Relaxed surfaces of Y5Pb3 (P63/mcm)

Miller indices refer to the conventional cell with roughly a = 9.0 Å, c = 6.6 Å. A slab's termination, or an adsorbate's site, needn't be the most stable one. Unless it was free, the lattice is the bulk crystal's, which may come from another functional.

A (0001) slab (12 Pb and 20 Y atoms, net moment 5.8 μB), relaxed in r2SCAN:
32
Lattice="9.0322 0 0 -4.5161 7.8221 0 0 0 28.6236" pbc="T T F"
Y 0 5.215 7.782
Pb -1.762 3.114 9.165
Pb 2.7 4.739 9.165
Pb -0.938 7.791 9.165
Y 6.887 0.012 9.562
Y 1.083 1.852 9.562
Y 5.578 5.958 9.562
Y 4.516 2.607 10.726
Y 0 5.215 11.022
Pb 5.47 0.025 12.635
Pb 1.802 3.072 12.635
Pb 6.275 4.725 12.635
Y -1.083 1.895 12.698
Y 3.417 5.937 12.698
Y -2.334 7.813 12.698
Y 4.516 2.607 14.255
Y 0 5.215 14.369
Y 6.85 0.009 15.925
Y 1.099 1.885 15.925
Y 5.599 5.927 15.925
Pb -1.759 3.097 15.989
Pb 2.714 4.75 15.989
Pb -0.954 7.797 15.989
Y 4.516 2.607 17.601
Y 0 5.215 17.898
Y -1.062 1.864 19.062
Y 3.433 5.97 19.062
Y -2.371 7.81 19.062
Pb 5.454 0.031 19.459
Pb 1.816 3.084 19.459
Pb 6.279 4.708 19.459
Y 4.516 2.607 20.841

A (11-22) slab (24 Pb and 40 Y atoms, net moment 14.8 μB), relaxed in r2SCAN:
64
Lattice="11.2232 0 0 0 15.6442 0 0 0 24.8794" pbc="T T F"
Pb 7.983 0 7.799
Pb 6.976 4.8 8.035
Pb 6.976 10.844 8.035
Y 2.27 1.897 8.149
Y 2.27 13.747 8.149
Y 9.321 2.804 8.299
Y 3.854 5.151 8.315
Y 3.854 10.493 8.315
Y 9.321 12.841 8.299
Pb 0.725 4.709 8.577
Y 6.956 7.822 8.584
Pb 0.725 10.936 8.577
Y 1.089 7.822 8.75
Pb 11.116 0 8.937
Y 5.876 1.898 9.169
Y 5.876 13.747 9.169
Pb 4.103 7.822 10.094
Y 9.693 5.886 10.453
Y 9.693 9.758 10.453
Pb 3.538 3.085 10.883
Pb 3.538 12.559 10.883
Y 0.296 2.548 11.031
Y 0.296 13.096 11.031
Y 8.593 0 11.131
Y 5.931 5.24 11.057
Y 5.931 10.404 11.057
Y 3.281 0 11.175
Pb 8.334 3.089 11.409
Pb 8.334 12.555 11.409
Y 2.198 5.912 11.75
Y 2.198 9.732 11.75
Pb 7.723 7.822 11.892
Pb 0.505 0 12.988
Y 6.03 1.91 13.13
Y 6.03 13.734 13.13
Pb 11.117 4.733 13.47
Pb 11.117 10.912 13.47
Y 4.947 7.822 13.705
Y 10.858 7.822 13.748
Y 2.298 2.582 13.822
Y 7.932 5.274 13.848
Y 7.932 10.37 13.848
Y 2.298 13.062 13.822
Pb 4.69 4.737 13.996
Pb 4.69 10.907 13.996
Y 9.758 1.936 14.426
Y 9.758 13.709 14.426
Pb 4.125 0 14.785
Y 2.352 5.924 15.71
Y 2.352 9.72 15.71
Pb 8.336 7.822 15.942
Y 7.139 0 16.13
Y 1.273 0 16.296
Pb 7.503 3.113 16.303
Pb 7.503 12.531 16.303
Y 4.374 2.671 16.564
Y 10.131 5.018 16.58
Y 10.131 10.626 16.58
Y 4.374 12.973 16.564
Y 5.959 5.925 16.73
Y 5.959 9.719 16.73
Pb 1.253 3.022 16.844
Pb 1.253 12.622 16.844
Pb 0.246 7.822 17.08

A (10-10) slab (12 Pb and 20 Y atoms, net moment 2.9 μB), relaxed in r2SCAN:
32
Lattice="6.6618 0 0 0 9.0322 0 0 0 29.2763" pbc="T T F"
Pb 1.665 2.61 7.619
Pb 4.996 6.422 7.619
Y 0 0 8.212
Y 3.331 0 8.212
Y 4.996 3.455 8.713
Y 1.665 5.577 8.713
Y 1.665 2.398 10.704
Y 4.996 6.634 10.704
Pb 4.996 0.997 10.761
Pb 1.665 8.035 10.761
Y 4.996 3.448 12.599
Y 1.665 5.584 12.599
Y 0 0 13.32
Y 3.331 0 13.32
Pb 1.665 2.732 13.815
Pb 4.996 6.3 13.815
Pb 4.996 1.784 15.462
Pb 1.665 7.248 15.462
Y 0 4.516 15.956
Y 3.331 4.516 15.956
Y 1.665 1.068 16.677
Y 4.996 7.964 16.677
Pb 1.665 3.519 18.515
Pb 4.996 5.514 18.515
Y 4.996 2.118 18.572
Y 1.665 6.914 18.572
Y 1.665 1.061 20.564
Y 4.996 7.972 20.564
Y 0 4.516 21.064
Y 3.331 4.516 21.064
Pb 4.996 1.906 21.657
Pb 1.665 7.126 21.657

A (21-31) slab (24 Pb and 40 Y atoms, net moment 12.3 μB), relaxed in r2SCAN:
64
Lattice="11.2232 0 0 4.2741 15.5187 0 0 0 25.3343" pbc="T T F"
Pb 9.759 14.052 7.78
Y 7.587 3.352 7.955
Y 11.454 2.785 8.218
Y 5.978 9.158 8.218
Pb 9.176 9.239 8.397
Pb 12.577 5.777 8.473
Pb 6.223 6.086 8.602
Y 11.7 11.74 8.591
Y 12.752 15.467 8.574
Y 2.845 0.167 8.677
Pb 2.896 9.746 8.676
Y 3.764 3.891 8.907
Y 9.415 6.019 8.986
Y 4.212 12.823 9.215
Y 7.863 11.931 9.295
Pb 5.747 1.474 9.526
Y 11.615 8.242 10.157
Pb 9.359 3.022 10.469
Y 3.982 7.256 10.586
Y 9.938 14.073 10.958
Pb 5.472 10.528 11.128
Pb 13.153 13.782 11.135
Y 11.325 0.728 11.207
Y 12.412 4.619 11.359
Y 6.676 4.73 11.42
Y 7.83 8.51 11.412
Pb 10.254 10.959 11.394
Pb 6.712 14.199 11.38
Y 13.449 10.638 11.704
Y 3.811 1.951 11.972
Y 7.512 1.064 12.219
Pb 9.785 6.282 12.294
Pb 13.3 7.609 13.04
Y 4.351 12.828 13.116
Y 8.052 11.941 13.362
Y 9.637 3.253 13.631
Pb 1.609 2.933 13.94
Y 4.033 5.381 13.922
Y 5.187 9.162 13.914
Y 10.674 9.272 13.975
Pb 9.425 15.211 13.955
Y 11.761 13.163 14.128
Pb 9.933 0.109 14.199
Pb 6.391 3.363 14.207
Y 6.199 15.337 14.377
Y 7.881 6.635 14.748
Pb 13.727 10.869 14.865
Y 11.471 5.649 15.178
Pb 6.115 12.417 15.808
Y 4 1.96 16.039
Y 7.651 1.068 16.119
Y 2.448 7.872 16.348
Y 8.099 10 16.427
Y 11.386 2.152 16.743
Pb 8.967 4.145 16.658
Pb 5.64 7.805 16.732
Y 9.018 13.724 16.657
Y 14.608 13.943 16.76
Pb 2.687 4.652 16.937
Pb 10.509 8.114 16.862
Y 5.885 4.733 17.116
Y 11.632 11.107 17.116
Y 4.276 10.539 17.379
Pb 6.378 15.358 17.554

A (10-12) slab (24 Pb and 40 Y atoms, net moment 11.7 μB), relaxed in r2SCAN:
64
Lattice="9.0322 0 0 0 17.0035 0 0 0 26.905" pbc="T T F"
Pb 1.64 5.995 7.668
Pb 2.876 14.497 7.668
Y 4.375 0.078 8.253
Y 0.141 8.58 8.253
Y 7.974 4.875 8.48
Y 5.574 13.377 8.48
Pb 5.397 3.13 8.698
Pb 8.151 11.632 8.698
Y 2.13 3.333 9.113
Y 4.372 6.181 9.141
Y 2.386 11.835 9.113
Y 0.144 14.683 9.141
Y 7.925 1.614 9.859
Y 5.623 10.115 9.859
Pb 1.753 0.394 10.027
Pb 2.764 8.896 10.027
Pb 7.169 7.353 10.43
Pb 6.379 15.855 10.43
Y 1.06 6.305 11.201
Y 3.456 14.807 11.201
Y 4.518 1.479 11.383
Y 9.03 9.981 11.383
Pb 3.547 4.564 11.914
Pb 0.969 13.065 11.914
Y 6.813 4.585 11.985
Y 6.735 13.087 11.985
Y 4.542 7.6 12.374
Y 9.006 16.101 12.374
Y 1.073 2.849 12.704
Y 3.443 11.351 12.704
Pb 7.233 1.732 13.159
Pb 6.315 10.234 13.159
Pb 2.717 0.206 13.746
Pb 1.799 8.708 13.746
Y 7.959 7.591 14.201
Y 5.589 16.092 14.201
Y 4.49 2.841 14.531
Y 0.026 11.342 14.531
Y 2.219 5.855 14.92
Y 2.297 14.357 14.92
Pb 5.485 5.876 14.991
Pb 8.063 14.378 14.991
Y 0.002 0.459 15.522
Y 4.514 8.961 15.522
Y 7.972 4.135 15.704
Y 5.576 12.636 15.704
Pb 1.863 3.087 16.475
Pb 2.653 11.588 16.475
Pb 6.269 1.544 16.878
Pb 7.28 10.046 16.878
Y 3.409 0.325 17.046
Y 1.107 8.826 17.046
Y 4.66 4.259 17.764
Y 6.903 7.107 17.792
Y 8.888 12.761 17.764
Y 6.646 15.609 17.792
Pb 3.635 7.31 18.207
Pb 0.881 15.811 18.207
Y 1.058 5.565 18.425
Y 3.458 14.067 18.425
Y 8.891 1.86 18.652
Y 4.657 10.362 18.652
Pb 7.392 4.445 19.237
Pb 6.156 12.947 19.237

A (21-32) slab (30 Pb and 50 Y atoms, net moment 17.6 μB), relaxed in r2SCAN:
80
Lattice="11.2232 0 0 3.3146 18.9661 0 0 0 25.6185" pbc="T T F"
Y 1.816 0.867 7.672
Pb 1.559 4.076 7.686
Y 3.529 10.341 7.799
Pb 9.751 0.391 7.85
Pb 4.891 0.582 8.1
Y 3.326 6.551 8.234
Y 6.729 11.569 8.175
Pb 5.872 8.448 8.482
Y 4.094 14.1 8.647
Y 9.415 14.21 8.704
Y 7.216 2.533 8.871
Pb 12.255 8.73 8.896
Y 10.658 17.629 8.854
Pb 9.104 5.041 9.024
Y 9.103 8.174 9.006
Y 6.746 16.806 9.104
Y 11.017 2.553 9.738
Y 12.468 11.785 9.817
Pb 12.343 15.005 9.779
Pb 9.282 11.358 9.869
Y 3.439 3.355 10.049
Y 3.136 17.483 10.124
Y 6.102 6.05 10.529
Pb 4.446 11.691 10.515
Y 11.788 6.075 10.573
Pb 2.122 0.466 10.864
Pb 8.62 0.716 11.124
Y 3.178 8.742 11.236
Y 6.766 13.66 11.187
Y 5.381 0.257 11.262
Y 6.933 9.675 11.33
Pb 8.795 16.017 11.298
Y 8.893 3.847 11.982
Pb 5.746 3.375 12.106
Pb 8.738 7.11 12.093
Y 10.573 13.387 12.085
Y 3.061 14.392 12.242
Y 10.678 9.513 12.311
Pb 0.907 3.706 12.594
Y 11.493 17.046 12.761
Y 5.72 17.075 12.857
Pb 12.991 11.449 13.025
Y 3.221 5.642 13.308
Y 10.837 0.763 13.377
Y 3.325 1.768 13.534
Pb 5.16 8.045 13.526
Pb 8.152 11.78 13.513
Y 5.005 11.308 13.636
Y 6.965 5.48 14.289
Pb 8.418 18.105 14.32
Y 7.132 1.495 14.432
Y 10.72 6.413 14.382
Y 8.517 14.898 14.357
Pb 5.278 14.439 14.494
Pb 11.776 14.689 14.755
Y 2.11 9.08 15.046
Pb 9.452 3.464 15.104
Y 7.796 9.105 15.09
Y 14.077 16.638 15.494
Y 10.459 11.8 15.569
Pb 4.616 3.797 15.75
Pb 1.555 0.15 15.839
Y 1.43 3.37 15.802
Y 2.881 12.602 15.881
Y 10.467 17.315 16.514
Y 4.795 6.981 16.612
Pb 4.794 10.114 16.594
Pb 1.643 6.425 16.722
Y 6.682 12.622 16.747
Y 6.555 16.492 16.765
Y 4.483 0.945 16.914
Y 9.804 1.055 16.972
Pb 8.027 6.707 17.136
Y 7.169 3.586 17.444
Y 10.572 8.604 17.384
Pb 9.007 14.573 17.518
Y 10.369 4.814 17.82
Pb 4.147 14.764 17.768
Pb 12.339 11.079 17.933
Y 12.082 14.288 17.946

A (21-30) slab (24 Pb and 40 Y atoms, net moment 14.7 μB), relaxed in r2SCAN:
64
Lattice="6.6618 0 0 0 23.8968 0 0 0 26.0605" pbc="T T F"
Pb 4.996 19.769 7.741
Pb 4.996 0.736 7.791
Y 4.996 10.885 7.949
Y 3.352 3.385 8.216
Y 6.641 3.385 8.216
Pb 1.665 11.846 8.239
Y 4.996 16.751 8.242
Y 4.996 6.783 8.641
Y 1.665 18.721 8.663
Pb 4.996 13.781 8.912
Y 3.358 22.162 9.014
Y 6.634 22.162 9.014
Pb 1.665 5.932 9.179
Y 1.665 14.945 9.25
Y 1.665 9.01 9.326
Pb 1.665 0.98 9.42
Pb 4.996 9.204 10.555
Pb 4.996 4.371 10.777
Y 4.996 19.157 10.818
Y 4.996 1.29 10.997
Y 0.003 11.949 11.055
Y 3.327 11.949 11.055
Pb 1.665 20.425 11.263
Y 4.996 15.414 11.535
Y 1.665 3.346 11.576
Pb 4.996 22.234 11.873
Y 0.008 6.823 11.979
Y 3.323 6.823 11.979
Y 1.665 17.481 12.186
Y 1.665 23.545 12.257
Pb 1.665 14.41 12.364
Pb 1.665 9.562 12.49
Pb 4.996 17.749 13.57
Pb 4.996 12.901 13.697
Y 4.996 3.766 13.803
Y 4.996 9.83 13.874
Y 3.339 20.488 14.082
Y 6.654 20.488 14.082
Pb 1.665 5.077 14.188
Y 4.996 0.067 14.485
Y 1.665 11.897 14.525
Pb 4.996 6.885 14.798
Y 3.334 15.361 15.006
Y 6.658 15.361 15.006
Y 1.665 2.123 15.063
Y 1.665 8.153 15.242
Pb 1.665 22.939 15.283
Pb 1.665 18.107 15.505
Pb 4.996 2.434 16.64
Y 4.996 18.301 16.734
Y 4.996 12.366 16.811
Pb 4.996 21.379 16.882
Y 0.027 5.149 17.047
Y 3.304 5.149 17.047
Pb 1.665 13.529 17.148
Y 4.996 8.59 17.398
Y 1.665 20.527 17.42
Y 0.021 0.029 17.844
Y 3.31 0.029 17.844
Y 1.665 10.56 17.818
Pb 4.996 15.465 17.822
Y 1.665 16.426 18.112
Pb 1.665 2.678 18.27
Pb 1.665 7.542 18.32

A (22-41) slab (30 Pb and 50 Y atoms, net moment 16.8 μB), relaxed in r2SCAN:
80
Lattice="15.6442 0 0 7.8221 14.0681 0 0 0 25.9927" pbc="T T F"
Pb 12.56 7.409 7.85
Pb 18.69 7.441 7.857
Y 10.603 12.362 7.857
Y 15.631 7.095 8.172
Y 13.593 10.453 8.202
Pb 15.613 3.642 8.277
Y 17.783 10.52 8.316
Y 2.37 1.565 8.731
Y 13.33 1.4 8.752
Pb 7.887 13.495 8.924
Y 9.717 7.046 9.296
Y 5.882 7.13 9.309
Y 12.997 4.8 9.578
Y 18.257 4.839 9.599
Y 7.797 10.312 9.639
Pb 12.683 13.727 9.668
Pb 18.693 13.673 9.744
Pb 10.9 10.042 9.807
Pb 20.391 10.154 9.815
Y 5.884 2.929 10.222
Y 9.767 2.889 10.216
Y 15.686 13.554 10.359
Pb 15.645 9.936 10.484
Y 13.143 7.957 10.966
Y 18.142 7.966 10.981
Pb 15.637 5.993 11.165
Y 21.549 13.048 11.403
Y 15.639 2.519 11.481
Y 9.721 13.089 11.477
Pb 3.075 2.374 11.799
Pb 12.563 2.371 11.768
Pb 4.745 5.831 11.923
Pb 10.897 5.82 11.93
Y 13.015 11.214 11.886
Y 18.257 11.204 11.937
Y 7.818 5.731 12.229
Pb 7.825 2.203 12.542
Y 5.927 9.294 12.515
Y 9.719 9.267 12.525
Y 5.26 0.251 12.971
Y 10.384 0.259 13.022
Y 13.747 5.311 13.467
Y 17.539 5.284 13.478
Pb 15.641 12.375 13.451
Y 15.648 8.847 13.764
Y 5.209 3.375 14.056
Y 10.452 3.364 14.107
Pb 18.721 8.748 14.07
Pb 12.569 8.758 14.063
Pb 10.904 12.207 14.224
Pb 20.391 12.205 14.194
Y 13.745 1.49 14.515
Y 7.827 12.059 14.512
Y 1.917 1.53 14.59
Pb 7.829 8.585 14.828
Y 5.324 6.612 15.012
Y 10.323 6.622 15.026
Pb 7.822 4.643 15.509
Y 7.781 1.024 15.634
Y 17.582 11.649 15.77
Y 13.699 11.689 15.777
Pb 4.773 0.905 16.249
Pb 3.075 4.425 16.178
Pb 12.567 4.537 16.186
Pb 10.783 0.851 16.325
Y 15.669 4.266 16.354
Y 20.853 9.739 16.394
Y 10.469 9.779 16.415
Y 17.584 7.448 16.683
Y 13.749 7.533 16.697
Pb 15.579 1.084 17.069
Y 10.136 13.178 17.241
Y 21.096 13.013 17.261
Y 5.683 4.058 17.676
Pb 7.853 10.937 17.715
Y 9.873 4.126 17.79
Y 7.836 7.484 17.821
Y 12.863 2.216 18.136
Pb 4.776 7.137 18.136
Pb 10.906 7.17 18.143
